Relaxed structures: P63/mmc C(0001) on Pm-3m LaZn(110)

15 cells of C(0001) on 4 of LaZn(110), with [11-20] along [001]; the film is strained by +1.4% and −0.6% in the plane and +0.3% along its normal. The learned potential PET-MAD placed the film on the substrate, for up to three pairs of terminations. DFT then relaxed up to 6 Å on each side of the interface, with the rest of the substrate held and the rest of the film rigid, and the same atoms of each slab alone.

The strained slab of P63/mmc C(0001) alone (C120), relaxed in r2SCAN+rVV10:
120
Lattice="-7.4728 0 0 -3.7364 -10.5681 0 0 0 24" pbc="T T F"
C -10.585 -10.22 6.769
C -8.095 -10.22 6.769
C -5.604 -10.22 6.769
C -9.34 -9.519 6.769
C -6.849 -9.519 6.769
C -4.358 -9.519 6.769
C -9.34 -8.106 6.769
C -6.849 -8.106 6.769
C -4.358 -8.106 6.769
C -8.094 -7.405 6.769
C -5.604 -7.405 6.769
C -3.113 -7.405 6.769
C -8.094 -5.993 6.769
C -5.604 -5.993 6.769
C -3.112 -5.993 6.769
C -9.34 -5.291 6.769
C -6.849 -5.292 6.769
C -4.358 -5.292 6.769
C -6.849 -3.879 6.769
C -4.358 -3.879 6.769
C -1.867 -3.879 6.769
C -8.095 -3.178 6.769
C -5.604 -3.178 6.769
C -3.113 -3.178 6.769
C -8.095 -1.766 6.769
C -5.604 -1.765 6.769
C -3.113 -1.765 6.769
C -6.849 -1.064 6.769
C -4.358 -1.064 6.769
C -1.867 -1.064 6.769
C -9.33 -9.539 10.268
C -6.839 -9.539 10.268
C -4.348 -9.539 10.268
C -10.576 -8.838 10.268
C -8.085 -8.838 10.268
C -5.594 -8.838 10.268
C -8.085 -7.425 10.268
C -5.594 -7.425 10.268
C -3.103 -7.425 10.268
C -9.33 -6.724 10.268
C -6.839 -6.724 10.268
C -4.348 -6.724 10.268
C -9.33 -5.312 10.268
C -6.839 -5.312 10.268
C -4.348 -5.312 10.268
C -8.085 -4.611 10.268
C -5.594 -4.611 10.268
C -3.103 -4.61 10.268
C -8.085 -3.198 10.268
C -5.594 -3.198 10.268
C -3.103 -3.198 10.268
C -6.839 -2.497 10.268
C -4.348 -2.497 10.268
C -1.857 -2.497 10.268
C -6.839 -1.085 10.268
C -4.348 -1.085 10.268
C -1.857 -1.085 10.268
C -5.594 -0.383 10.268
C -3.103 -0.383 10.268
C -0.612 -0.383 10.268
C -10.57 -10.201 13.724
C -8.079 -10.201 13.724
C -5.588 -10.201 13.724
C -9.325 -9.5 13.724
C -6.834 -9.5 13.724
C -4.343 -9.5 13.724
C -9.325 -8.087 13.724
C -6.834 -8.087 13.724
C -4.343 -8.087 13.724
C -8.08 -7.386 13.724
C -5.589 -7.386 13.724
C -3.098 -7.386 13.724
C -8.079 -5.974 13.724
C -5.588 -5.974 13.724
C -3.098 -5.974 13.724
C -9.325 -5.272 13.724
C -6.834 -5.272 13.724
C -4.343 -5.272 13.724
C -6.834 -3.86 13.724
C -4.343 -3.86 13.724
C -1.852 -3.86 13.724
C -8.08 -3.159 13.724
C -5.589 -3.159 13.724
C -3.098 -3.159 13.724
C -8.079 -1.746 13.724
C -5.588 -1.746 13.724
C -3.098 -1.746 13.724
C -6.834 -1.045 13.724
C -4.343 -1.045 13.724
C -1.852 -1.045 13.724
C -9.348 -9.559 17.231
C -6.857 -9.559 17.231
C -4.366 -9.559 17.231
C -10.594 -8.858 17.231
C -8.103 -8.858 17.231
C -5.612 -8.858 17.231
C -8.103 -7.445 17.231
C -5.612 -7.445 17.231
C -3.121 -7.445 17.231
C -9.348 -6.744 17.231
C -6.857 -6.744 17.231
C -4.366 -6.744 17.231
C -9.348 -5.332 17.231
C -6.857 -5.332 17.231
C -4.366 -5.332 17.231
C -8.103 -4.631 17.231
C -5.612 -4.631 17.231
C -3.121 -4.631 17.231
C -8.103 -3.218 17.231
C -5.612 -3.218 17.231
C -3.121 -3.218 17.231
C -6.857 -2.517 17.231
C -4.366 -2.517 17.231
C -1.875 -2.517 17.231
C -6.857 -1.105 17.231
C -4.366 -1.105 17.231
C -1.875 -1.105 17.231
C -5.612 -0.404 17.231
C -3.121 -0.404 17.231
C -0.63 -0.404 17.231
